Relaxed structures from a DFT study of Sc in place of Al paired with Sc in place of Al at the 180° domain wall on (10-10) in wurtzite AlN

They can include metastable forms and reference structures, such as a clean host or a free molecule. Learned potentials proposed many of the starting structures, and made any amorphous part.

The defect with the wall at one place (Al106N108Sc2), relaxed in r2SCAN+rVV10:
216
Lattice="9.9454 0 0 0 9.3111 0 -0.0006 1.5534 24.2525" pbc="T T T"
N 2.714 2.242 0.949
N 7.684 2.242 0.949
N 2.714 8.449 0.949
N 7.685 8.449 0.949
Al 4.633 2.242 0.953
Al 9.603 2.241 0.956
N 2.716 5.345 0.957
Al 4.635 5.345 0.959
N 7.682 5.345 0.957
Al 9.601 5.345 0.969
Al 4.633 8.449 0.954
Al 9.604 8.45 0.957
N 0.243 0.69 1.818
Al 2.13 0.69 1.806
N 5.216 0.69 1.817
Al 7.102 0.69 1.807
N 0.243 3.791 1.822
Al 2.13 3.792 1.808
N 5.216 3.792 1.819
Al 7.101 3.792 1.81
N 0.243 6.899 1.822
Al 2.13 6.898 1.809
N 5.216 6.899 1.82
Al 7.101 6.899 1.81
N 2.722 0.691 3.601
Al 4.617 0.691 3.61
N 7.694 0.691 3.603
Al 9.589 0.691 3.61
N 2.722 3.792 3.603
Al 4.617 3.793 3.611
N 7.694 3.792 3.606
Al 9.589 3.792 3.612
N 2.722 6.898 3.604
Al 4.617 6.898 3.611
N 7.694 6.898 3.606
Al 9.59 6.899 3.612
N 0.235 2.241 4.495
Al 2.131 2.241 4.487
N 5.208 2.241 4.496
Al 7.103 2.241 4.489
N 0.235 5.345 4.492
Al 2.13 5.344 4.484
N 5.208 5.345 4.494
Al 7.103 5.345 4.488
N 0.235 8.451 4.493
Al 2.13 8.451 4.485
N 5.208 8.45 4.494
Al 7.103 8.451 4.488
N 2.729 2.242 6.279
Al 4.615 2.242 6.292
N 7.701 2.242 6.282
Al 9.587 2.242 6.29
N 2.73 5.343 6.275
Al 4.616 5.345 6.29
N 7.7 5.345 6.28
Al 9.586 5.344 6.286
N 2.73 8.452 6.275
Al 4.616 8.451 6.29
N 7.7 8.451 6.28
Al 9.586 8.451 6.287
N 0.226 0.69 7.146
Al 2.144 0.691 7.14
Al 7.117 0.691 7.146
N 0.226 3.794 7.145
Al 2.144 3.793 7.14
Al 7.117 3.794 7.145
N 0.226 6.898 7.135
Al 2.144 6.898 7.128
N 5.197 6.898 7.147
Al 7.117 6.898 7.141
N 5.198 0.691 7.152
N 5.197 3.794 7.152
Al 0.323 0.689 9.021
N 2.244 0.691 9.016
Al 5.297 0.691 9.028
N 7.215 0.691 9.022
Al 0.323 3.796 9.02
N 2.244 3.794 9.015
Al 5.297 3.794 9.028
N 7.215 3.794 9.022
Al 0.325 6.898 9.007
N 2.245 6.898 8.997
Al 5.299 6.898 9.022
N 7.214 6.898 9.015
Al 2.825 2.243 9.876
N 4.712 2.243 9.895
Al 7.798 2.243 9.881
N 9.685 2.243 9.881
N 4.714 5.348 9.889
Al 7.797 5.349 9.876
Al 2.829 5.353 9.859
N 9.683 5.353 9.874
Al 2.829 8.443 9.86
N 4.714 8.448 9.889
Al 7.797 8.446 9.876
N 9.683 8.443 9.874
N 2.236 5.365 11.644
N 2.236 8.431 11.644
Al 0.337 2.243 11.673
N 2.237 2.243 11.678
Al 5.31 2.243 11.688
N 7.203 2.243 11.68
Al 0.343 5.359 11.66
Al 5.311 5.352 11.682
N 7.202 5.354 11.673
Al 0.343 8.437 11.66
Al 5.311 8.445 11.682
N 7.202 8.442 11.673
Al 2.82 3.823 12.536
N 9.684 3.812 12.524
Al 2.82 9.973 12.536
N 9.684 9.984 12.524
N 4.722 3.798 12.579
Al 7.796 3.803 12.555
Al 2.817 6.898 12.568
N 4.717 6.898 12.582
Al 7.794 6.898 12.575
N 9.696 6.898 12.577
N 4.722 9.998 12.578
Al 7.796 9.994 12.555
Al 0.311 3.84 14.309
N 2.188 3.923 14.287
N 2.188 9.874 14.287
Al 0.311 9.957 14.309
Al 5.344 3.813 14.364
N 7.231 3.817 14.355
Al 0.339 6.898 14.373
N 2.233 6.898 14.367
Al 5.31 6.898 14.373
N 7.206 6.898 14.37
Al 5.343 9.983 14.365
N 7.231 9.979 14.355
N 9.693 2.243 15.104
Al 7.786 2.243 15.226
Sc 2.799 2.243 15.262
N 4.874 2.243 15.28
N 4.722 5.347 15.275
Al 2.822 5.373 15.266
Al 7.797 5.356 15.278
N 9.689 5.354 15.285
Al 2.822 8.424 15.266
N 4.722 8.45 15.275
Al 7.796 8.44 15.278
N 9.689 8.443 15.285
Sc 0.217 2.243 17.106
Al 5.368 2.243 17.092
N 7.31 2.243 17.082
N 2.247 5.343 17.073
Al 0.342 5.375 17.084
Al 5.305 5.354 17.072
N 7.194 5.36 17.066
Al 0.342 8.422 17.084
Al 5.305 8.442 17.072
N 7.194 8.437 17.066
N 2.247 8.454 17.073
N 2.272 2.243 17.224
Al 2.849 3.814 18.022
N 4.755 3.798 17.983
Al 7.775 3.843 18.007
Al 2.824 6.898 17.981
N 4.717 6.898 17.979
Al 7.802 6.898 17.973
N 9.698 6.899 17.984
Al 2.849 9.983 18.022
N 4.755 9.999 17.983
Al 7.775 9.954 18.007
N 9.642 3.946 18.076
N 9.642 9.851 18.076
Al 0.34 3.828 19.819
N 2.242 3.813 19.805
Al 5.308 3.798 19.79
N 7.197 3.799 19.794
Al 0.331 6.899 19.785
N 2.233 6.899 19.774
Al 5.312 6.899 19.773
N 7.212 6.899 19.768
Al 0.34 9.969 19.819
N 2.241 9.984 19.805
Al 5.308 9.999 19.79
N 7.197 9.998 19.794
Al 2.823 2.243 20.673
N 4.716 2.243 20.672
Al 7.801 2.243 20.667
N 9.7 2.243 20.67
Al 2.83 5.359 20.683
N 4.723 5.354 20.675
Al 7.802 5.353 20.676
N 9.693 5.366 20.71
Al 2.83 8.437 20.683
N 4.722 8.443 20.675
Al 7.802 8.444 20.676
N 9.693 8.431 20.71
Al 0.34 2.243 22.475
N 2.226 2.243 22.465
Al 5.313 2.243 22.469
N 7.202 2.243 22.459
Al 5.314 5.349 22.473
Al 0.342 5.355 22.492
N 2.229 5.352 22.472
N 7.199 5.35 22.465
Al 0.342 8.442 22.492
N 2.229 8.445 22.472
Al 5.314 8.448 22.473
N 7.199 8.447 22.466
Al 2.812 3.795 23.326
N 4.731 3.795 23.329
Al 7.784 3.796 23.326
N 9.703 3.794 23.334
Al 2.815 6.899 23.338
N 4.732 6.899 23.336
Al 7.785 6.899 23.334
Al 2.812 10.002 23.327
N 4.731 10.002 23.329
Al 7.784 10.002 23.326
N 9.703 10.003 23.335
N 9.703 6.899 23.354

The defect with the wall at one place (Al106N108Sc2), relaxed in r2SCAN+rVV10:
216
Lattice="9.9454 0 0 0 9.3111 0 -0.0006 1.5534 24.2525" pbc="T T T"
N 2.724 2.241 0.905
Al 4.642 2.241 0.924
N 7.695 2.241 0.922
Al 9.612 2.241 0.921
N 2.724 5.345 0.924
Al 4.643 5.344 0.933
N 7.696 5.345 0.93
Al 9.615 5.344 0.932
N 2.724 8.447 0.924
Al 4.643 8.449 0.933
N 7.696 8.448 0.929
Al 9.615 8.448 0.932
N 0.252 0.694 1.786
Al 2.139 0.697 1.766
N 5.228 0.692 1.793
Al 7.113 0.691 1.786
N 0.252 3.787 1.787
Al 2.139 3.785 1.766
N 5.228 3.789 1.793
Al 7.113 3.79 1.786
N 0.256 6.896 1.794
Al 2.142 6.896 1.784
N 5.225 6.896 1.799
Al 7.114 6.896 1.79
N 2.734 0.708 3.549
N 2.734 3.774 3.549
Al 4.626 0.695 3.583
N 7.705 0.696 3.584
Al 9.598 0.702 3.576
Al 4.626 3.787 3.583
N 7.705 3.786 3.584
Al 9.598 3.78 3.576
N 2.727 6.896 3.589
Al 4.626 6.896 3.592
N 7.711 6.896 3.586
Al 9.604 6.896 3.586
Al 2.142 5.311 4.44
Al 2.142 8.482 4.44
N 0.249 2.241 4.484
Al 2.151 2.241 4.474
N 5.215 2.241 4.49
Al 7.115 2.241 4.486
N 0.24 5.327 4.454
N 5.23 5.341 4.464
Al 7.12 5.341 4.469
N 0.24 8.466 4.454
N 5.23 8.452 4.464
Al 7.12 8.452 4.469
N 2.785 5.194 6.182
Al 9.578 5.326 6.237
Al 9.578 8.467 6.237
N 2.785 8.599 6.182
N 2.729 2.241 6.275
Al 4.625 2.241 6.285
N 7.71 2.241 6.28
Al 9.603 2.241 6.278
Al 4.652 5.297 6.252
N 7.672 5.342 6.275
Al 4.652 8.496 6.252
N 7.672 8.451 6.275
N 0.21 6.897 7.035
N 0.235 0.685 7.185
Al 2.139 0.718 7.175
N 5.234 0.703 7.193
Al 7.122 0.697 7.187
N 0.235 3.797 7.185
Al 2.139 3.764 7.175
N 5.234 3.779 7.193
Al 7.122 3.785 7.187
Sc 2.266 6.897 7.153
N 5.117 6.897 7.176
Al 7.059 6.897 7.167
N 2.738 0.697 8.973
Al 4.63 0.699 8.98
N 7.705 0.69 8.983
Al 9.605 0.716 8.993
N 2.738 3.786 8.973
Al 4.63 3.783 8.98
N 7.705 3.793 8.983
Al 9.605 3.767 8.993
Al 4.642 6.897 9.032
N 7.554 6.897 8.979
Sc 9.628 6.897 8.996
N 2.734 6.897 9.154
N 0.249 2.241 9.891
Al 2.143 2.241 9.885
N 5.221 2.241 9.888
Al 7.117 2.241 9.885
Al 2.17 5.301 9.949
N 5.196 5.322 9.903
Al 7.083 5.326 9.894
Al 2.17 8.493 9.949
N 5.196 8.471 9.903
Al 7.083 8.467 9.894
N 0.293 5.217 9.971
N 0.293 8.576 9.971
N 2.731 2.241 11.681
Al 4.633 2.241 11.683
N 7.709 2.241 11.677
Al 9.61 2.241 11.69
N 2.743 5.327 11.734
Al 4.631 5.337 11.703
N 7.705 5.341 11.68
Al 9.607 5.317 11.721
N 2.743 8.467 11.734
Al 4.631 8.457 11.703
N 7.705 8.453 11.68
Al 9.607 8.477 11.721
N 0.246 3.775 12.614
Al 2.139 3.78 12.598
N 5.225 3.786 12.585
Al 7.116 3.788 12.576
N 0.245 6.897 12.58
Al 2.144 6.897 12.585
N 5.224 6.897 12.578
Al 7.117 6.897 12.57
N 0.246 10.019 12.614
Al 2.139 10.014 12.598
N 5.225 10.008 12.585
Al 7.116 10.006 12.575
N 2.744 3.787 14.384
Al 4.63 3.79 14.382
N 7.712 3.792 14.369
Al 9.598 3.787 14.398
N 2.741 6.897 14.377
Al 4.628 6.897 14.377
N 7.715 6.897 14.363
Al 9.602 6.897 14.382
N 2.744 10.008 14.384
Al 4.63 10.004 14.382
N 7.712 10.002 14.369
Al 9.598 10.008 14.398
N 5.213 2.242 15.243
Al 7.128 2.242 15.236
N 0.237 5.346 15.243
Al 2.158 5.344 15.238
N 5.211 5.346 15.236
Al 7.129 5.346 15.23
N 0.237 8.448 15.243
N 5.211 8.449 15.236
Al 7.129 8.448 15.23
Al 2.158 8.45 15.237
N 0.236 2.242 15.261
Al 2.156 2.242 15.251
Al 0.337 2.242 17.13
N 2.256 2.242 17.123
Al 5.31 2.242 17.117
N 7.23 2.242 17.111
Al 0.337 5.346 17.118
N 2.256 5.345 17.113
Al 5.31 5.346 17.113
N 7.229 5.346 17.107
Al 0.337 8.449 17.118
N 2.256 8.45 17.112
Al 5.31 8.449 17.112
N 7.229 8.449 17.106
Al 2.84 3.795 17.972
N 4.726 3.795 17.978
Al 7.811 3.795 17.968
N 9.697 3.796 17.983
Al 2.84 6.898 17.968
N 4.726 6.898 17.976
Al 7.812 6.898 17.966
N 9.697 6.898 17.98
Al 2.84 9.999 17.971
N 4.726 10 17.978
Al 7.811 10 17.968
N 9.697 9.998 17.983
Al 0.351 3.795 19.774
N 2.246 3.795 19.766
Al 5.324 3.794 19.77
N 7.219 3.794 19.764
Al 0.351 6.898 19.771
N 2.246 6.899 19.763
Al 5.324 6.898 19.769
N 7.219 6.898 19.762
Al 0.351 9.999 19.773
N 2.246 9.999 19.766
Al 5.324 10 19.77
N 7.219 10 19.764
Al 2.837 2.241 20.646
Al 7.81 2.241 20.647
Al 2.838 5.348 20.646
Al 7.81 5.347 20.647
Al 2.838 8.449 20.648
Al 7.81 8.449 20.649
N 4.732 2.241 20.652
N 9.705 2.241 20.654
N 4.733 5.347 20.653
N 9.705 5.347 20.655
N 4.733 8.449 20.655
N 9.705 8.448 20.657
Al 0.352 2.241 22.45
N 2.238 2.24 22.437
Al 5.326 2.241 22.448
N 7.211 2.24 22.439
Al 0.352 5.347 22.45
N 2.238 5.348 22.437
Al 5.326 5.348 22.448
N 7.211 5.348 22.439
N 2.238 8.449 22.44
N 7.211 8.449 22.441
Al 0.352 8.449 22.453
Al 5.325 8.449 22.451
Al 2.826 3.794 23.29
N 4.745 3.794 23.302
Al 7.792 3.794 23.299
N 9.711 3.794 23.302
Al 2.824 6.898 23.302
N 4.742 6.898 23.309
Al 7.794 6.898 23.305
N 9.713 6.898 23.31
Al 2.823 10.001 23.302
N 4.742 10.001 23.309
Al 7.794 10.001 23.305
N 9.713 10.001 23.309

The defect with the wall at one place (Al106N108Sc2), relaxed in r2SCAN+rVV10:
216
Lattice="9.9454 0 0 0 9.3111 0 -0.0006 1.5534 24.2525" pbc="T T T"
N 2.711 2.24 0.929
Al 4.63 2.241 0.938
N 7.682 2.241 0.93
Al 9.601 2.241 0.933
N 2.711 5.348 0.929
Al 4.63 5.347 0.938
N 7.682 5.347 0.93
Al 9.601 5.347 0.933
N 2.711 8.449 0.932
Al 4.629 8.449 0.94
N 7.682 8.449 0.933
Al 9.601 8.449 0.938
N 0.24 0.691 1.797
Al 2.127 0.69 1.788
N 5.213 0.69 1.804
Al 7.099 0.69 1.791
N 0.241 3.794 1.789
Al 2.127 3.794 1.779
N 5.213 3.794 1.799
Al 7.098 3.794 1.785
N 0.24 6.897 1.798
Al 2.127 6.898 1.788
N 5.213 6.898 1.805
Al 7.099 6.898 1.791
N 2.718 0.691 3.585
Al 4.613 0.691 3.598
N 7.69 0.691 3.588
Al 9.586 0.692 3.588
N 2.722 3.794 3.569
Al 4.615 3.794 3.592
N 7.69 3.794 3.579
Al 9.584 3.794 3.576
N 2.718 6.897 3.585
Al 4.613 6.897 3.598
N 7.69 6.898 3.588
Al 9.586 6.896 3.589
N 5.205 2.244 4.481
Al 7.098 2.245 4.468
N 0.232 2.25 4.463
Al 2.128 2.251 4.457
N 0.232 5.338 4.463
Al 2.128 5.338 4.457
N 5.205 5.345 4.481
Al 7.098 5.343 4.468
N 0.233 8.45 4.466
Al 2.128 8.45 4.468
N 5.201 8.45 4.487
Al 7.096 8.45 4.472
N 2.731 2.258 6.241
N 2.731 5.33 6.241
Al 4.615 2.244 6.28
N 7.694 2.253 6.259
Al 9.579 2.259 6.255
Al 4.614 5.344 6.28
N 7.694 5.336 6.26
Al 9.579 5.33 6.255
N 2.723 8.45 6.27
Al 4.615 8.45 6.29
N 7.691 8.45 6.264
Al 9.575 8.45 6.257
N 0.207 0.703 7.084
Al 2.122 0.718 7.087
N 5.202 0.694 7.149
Al 7.126 0.698 7.125
N 0.225 3.794 7.146
Al 2.148 3.794 7.137
Al 7.112 3.794 7.141
N 0.207 6.885 7.084
Al 2.122 6.871 7.087
N 5.202 6.894 7.149
Al 7.126 6.89 7.125
N 5.192 3.794 7.153
N 2.196 0.821 8.936
N 2.196 6.768 8.936
Al 0.292 0.736 8.954
Al 5.34 0.711 9.025
N 7.246 0.715 9.003
Al 0.33 3.794 9.028
N 2.246 3.795 9.019
Al 5.298 3.795 9.031
N 7.215 3.795 9.02
Al 0.292 6.853 8.954
Al 5.34 6.878 9.025
N 7.246 6.874 9.003
N 9.682 8.45 9.719
Al 7.792 8.45 9.841
N 4.718 2.243 9.907
Al 2.828 2.268 9.886
Al 7.801 2.255 9.898
N 9.684 2.251 9.912
Al 2.828 5.321 9.886
N 4.718 5.346 9.907
Al 7.801 5.334 9.898
N 9.684 5.338 9.912
N 4.869 8.45 9.908
Sc 2.803 8.45 9.87
N 2.249 2.239 11.699
Al 0.348 2.271 11.712
Al 5.31 2.251 11.704
N 7.196 2.256 11.691
Al 0.348 5.319 11.712
Al 5.31 5.339 11.704
N 7.196 5.333 11.691
N 2.249 5.35 11.699
Sc 0.222 8.45 11.724
Al 5.37 8.45 11.721
N 7.309 8.45 11.704
N 2.274 8.45 11.841
Al 2.824 3.795 12.605
N 4.718 3.795 12.605
Al 7.802 3.795 12.597
N 9.7 3.795 12.607
Al 2.848 6.881 12.643
N 4.756 6.896 12.608
Al 7.776 6.852 12.629
Al 2.848 10.019 12.643
N 4.756 10.004 12.608
Al 7.776 10.048 12.629
N 9.645 0.838 12.698
N 9.645 6.751 12.698
Al 0.334 3.795 14.407
N 2.234 3.795 14.399
Al 5.315 3.795 14.397
N 7.213 3.795 14.393
Al 0.343 6.866 14.44
N 2.243 6.882 14.428
Al 5.31 6.895 14.413
N 7.199 6.895 14.417
Al 0.343 10.034 14.44
N 2.243 10.019 14.428
Al 5.31 10.005 14.413
N 7.199 10.006 14.417
N 4.723 2.25 15.299
Al 7.8 2.248 15.304
Al 2.827 2.255 15.311
N 9.694 2.261 15.332
Al 2.828 5.335 15.311
N 4.723 5.34 15.299
Al 7.8 5.341 15.304
N 9.694 5.328 15.332
Al 2.821 8.45 15.302
N 4.718 8.45 15.296
Al 7.8 8.45 15.295
N 9.701 8.45 15.294
N 2.237 2.248 17.099
Al 5.311 2.245 17.09
N 7.206 2.246 17.092
Al 0.34 2.251 17.108
Al 0.34 5.339 17.108
N 2.237 5.342 17.099
Al 5.311 5.345 17.09
N 7.206 5.344 17.092
Al 0.338 8.45 17.091
N 2.234 8.45 17.092
Al 5.311 8.45 17.086
N 7.21 8.45 17.086
Al 2.828 3.795 17.992
N 4.723 3.795 17.984
Al 7.797 3.795 17.987
N 9.692 3.795 18.002
Al 2.825 6.899 17.982
N 4.722 6.899 17.978
Al 7.797 6.898 17.979
N 9.694 6.899 17.984
Al 2.825 10.003 17.982
N 4.722 10.002 17.978
Al 7.797 10.003 17.979
N 9.694 10.002 17.983
Al 0.337 3.795 19.784
N 2.235 3.795 19.779
Al 5.309 3.795 19.774
N 7.206 3.795 19.774
Al 0.336 6.9 19.774
N 2.234 6.899 19.771
Al 5.309 6.899 19.77
N 7.207 6.899 19.769
Al 0.336 10.002 19.773
N 2.234 10.002 19.771
Al 5.309 10.002 19.769
N 7.206 10.003 19.768
Al 2.827 2.242 20.659
N 4.72 2.242 20.661
Al 7.799 2.242 20.657
N 9.693 2.241 20.665
Al 2.827 5.348 20.659
N 4.72 5.348 20.661
Al 7.799 5.348 20.657
N 9.693 5.349 20.665
Al 2.827 8.451 20.656
N 4.72 8.451 20.66
Al 7.799 8.451 20.655
N 9.692 8.451 20.662
N 2.225 2.242 22.448
N 7.198 2.242 22.447
N 2.226 5.348 22.448
N 7.198 5.348 22.447
N 2.225 8.451 22.446
N 7.198 8.452 22.445
Al 0.339 2.242 22.459
Al 5.312 2.242 22.457
Al 0.339 5.348 22.459
Al 5.312 5.348 22.457
Al 0.339 8.451 22.456
Al 5.312 8.451 22.456
Al 2.811 3.795 23.308
N 4.729 3.795 23.314
Al 7.781 3.795 23.308
N 9.7 3.795 23.312
Al 2.811 6.901 23.308
N 4.729 6.9 23.315
Al 7.781 6.9 23.308
N 9.7 6.9 23.313
Al 2.81 10.002 23.31
N 4.729 10.002 23.317
Al 7.781 10.002 23.31
N 9.7 10.002 23.316

The defect with the wall at one place (Al106N108Sc2), relaxed in r2SCAN+rVV10:
216
Lattice="9.9454 0 0 0 9.3111 0 -0.0006 1.5534 24.2525" pbc="T T T"
N 2.717 2.24 0.927
Al 4.636 2.241 0.934
N 7.69 2.241 0.932
Al 9.608 2.241 0.934
N 2.717 5.349 0.927
Al 4.636 5.347 0.934
N 7.689 5.347 0.933
Al 9.608 5.348 0.934
N 2.718 8.449 0.931
Al 4.636 8.449 0.936
N 7.689 8.449 0.935
Al 9.608 8.449 0.938
N 0.249 0.69 1.798
Al 2.136 0.689 1.788
N 5.222 0.69 1.799
Al 7.108 0.69 1.793
N 0.249 3.794 1.79
Al 2.135 3.794 1.776
N 5.223 3.794 1.793
Al 7.107 3.794 1.788
N 0.249 6.898 1.799
Al 2.136 6.899 1.788
N 5.222 6.898 1.8
Al 7.108 6.898 1.793
N 2.732 0.69 3.582
Al 4.626 0.691 3.591
N 7.704 0.69 3.589
Al 9.598 0.691 3.59
N 2.733 3.794 3.562
Al 4.626 3.794 3.583
N 7.702 3.794 3.582
Al 9.595 3.794 3.578
N 2.732 6.898 3.582
Al 4.626 6.897 3.591
N 7.704 6.898 3.589
Al 9.598 6.897 3.59
N 0.244 2.248 4.466
N 5.221 2.245 4.473
Al 7.117 2.245 4.475
Al 2.143 2.251 4.455
N 0.244 5.34 4.466
Al 2.143 5.338 4.455
N 5.221 5.343 4.473
Al 7.117 5.343 4.476
N 0.249 8.45 4.473
Al 2.146 8.45 4.473
N 5.219 8.45 4.478
Al 7.118 8.45 4.479
N 2.737 2.262 6.232
N 2.737 5.327 6.232
Al 4.631 2.248 6.262
N 7.708 2.25 6.268
Al 9.604 2.256 6.256
Al 4.631 5.341 6.262
N 7.708 5.338 6.268
Al 9.604 5.332 6.256
N 2.733 8.45 6.272
Al 4.635 8.45 6.27
N 7.717 8.45 6.271
Al 9.614 8.45 6.265
N 0.246 0.71 7.134
Al 2.143 0.723 7.121
N 5.24 0.694 7.145
N 0.246 6.879 7.134
Al 2.143 6.866 7.121
N 5.24 6.895 7.145
Al 7.127 0.694 7.15
N 0.25 3.794 7.17
Al 2.149 3.794 7.155
N 5.216 3.794 7.171
Al 7.112 3.794 7.167
Al 7.127 6.895 7.15
Al 4.664 0.743 8.933
Al 9.598 0.706 8.925
N 2.802 0.847 8.858
N 2.802 6.742 8.858
Al 4.664 6.846 8.933
Al 9.598 6.883 8.925
N 7.695 0.695 8.959
N 2.732 3.794 8.958
Al 4.618 3.795 8.97
N 7.716 3.795 8.962
Al 9.6 3.794 8.969
N 7.695 6.894 8.959
N 0.24 8.45 9.699
N 0.225 2.239 9.847
Al 2.147 2.269 9.829
N 5.221 2.259 9.843
Al 7.131 2.252 9.844
N 0.225 5.349 9.847
Al 2.147 5.32 9.829
N 5.221 5.33 9.843
Al 7.131 5.337 9.844
Sc 2.342 8.45 9.836
N 5.141 8.45 9.847
Al 7.117 8.45 9.825
N 2.245 2.24 11.72
Al 0.323 2.269 11.737
Al 5.285 2.253 11.723
N 7.194 2.259 11.724
Al 0.323 5.321 11.737
N 2.245 5.35 11.72
Al 5.285 5.337 11.723
N 7.194 5.331 11.723
Sc 0.128 8.45 11.731
Al 5.298 8.45 11.742
N 7.274 8.45 11.72
N 2.23 8.45 11.868
Al 2.816 3.795 12.598
N 4.699 3.795 12.605
Al 7.798 3.795 12.597
N 9.683 3.795 12.609
Al 7.752 6.847 12.634
Al 2.817 6.884 12.642
N 4.72 6.894 12.608
Al 2.817 10.017 12.642
N 4.72 10.007 12.608
Al 7.752 10.054 12.634
N 9.614 0.847 12.709
N 9.614 6.742 12.709
Al 0.321 3.795 14.412
N 2.22 3.795 14.397
Al 5.303 3.795 14.399
N 7.2 3.795 14.395
Al 0.327 6.866 14.445
N 2.224 6.88 14.433
Al 5.289 6.895 14.416
N 7.176 6.896 14.421
Al 0.327 10.035 14.445
N 2.224 10.021 14.433
Al 5.289 10.006 14.416
N 7.176 10.005 14.421
Al 7.784 2.249 15.305
Al 2.811 2.257 15.311
N 4.708 2.251 15.298
N 9.678 2.262 15.335
Al 2.811 5.333 15.312
N 4.708 5.339 15.298
Al 7.784 5.341 15.305
N 9.678 5.328 15.335
Al 2.801 8.45 15.302
N 4.698 8.45 15.296
Al 7.781 8.45 15.298
N 9.682 8.45 15.295
N 2.226 2.249 17.101
Al 5.3 2.246 17.09
N 7.194 2.246 17.094
Al 0.329 2.252 17.11
Al 0.329 5.339 17.11
N 2.226 5.341 17.101
Al 5.3 5.345 17.09
N 7.194 5.344 17.094
Al 0.325 8.451 17.093
N 2.221 8.451 17.094
Al 5.299 8.451 17.086
N 7.197 8.451 17.089
Al 2.818 3.795 17.993
N 4.713 3.795 17.985
Al 7.787 3.795 17.988
N 9.682 3.795 18.004
Al 2.815 6.899 17.982
N 4.712 6.899 17.978
Al 7.787 6.898 17.981
N 9.684 6.899 17.985
Al 2.815 10.003 17.981
N 4.712 10.003 17.978
Al 7.787 10.003 17.98
N 9.684 10.002 17.985
Al 0.331 3.795 19.785
N 2.229 3.795 19.78
Al 5.304 3.795 19.774
N 7.2 3.795 19.776
Al 0.33 6.9 19.774
N 2.228 6.899 19.772
Al 5.303 6.899 19.769
N 7.201 6.899 19.771
Al 0.33 10.002 19.774
N 2.228 10.003 19.771
Al 5.303 10.003 19.768
N 7.201 10.003 19.77
Al 2.823 2.242 20.658
N 4.717 2.242 20.66
Al 7.795 2.242 20.658
N 9.689 2.241 20.666
Al 2.823 5.349 20.659
N 4.717 5.348 20.66
Al 7.795 5.348 20.658
N 9.689 5.35 20.666
Al 2.823 8.451 20.655
N 4.717 8.451 20.659
Al 7.795 8.451 20.656
N 9.689 8.451 20.663
N 2.226 2.242 22.448
N 7.198 2.243 22.448
N 2.226 5.348 22.449
N 7.198 5.348 22.449
N 2.226 8.452 22.446
N 7.198 8.452 22.447
Al 0.339 2.242 22.459
Al 5.312 2.243 22.455
Al 0.339 5.348 22.459
Al 5.312 5.348 22.455
Al 0.339 8.451 22.456
Al 5.312 8.451 22.453
Al 2.813 3.794 23.307
N 4.731 3.795 23.311
Al 7.784 3.795 23.31
N 9.702 3.795 23.313
Al 2.813 6.901 23.307
N 4.731 6.9 23.311
Al 7.784 6.9 23.31
N 9.702 6.901 23.314
Al 2.813 10.002 23.309
N 4.731 10.002 23.313
Al 7.784 10.002 23.312
N 9.703 10.002 23.316
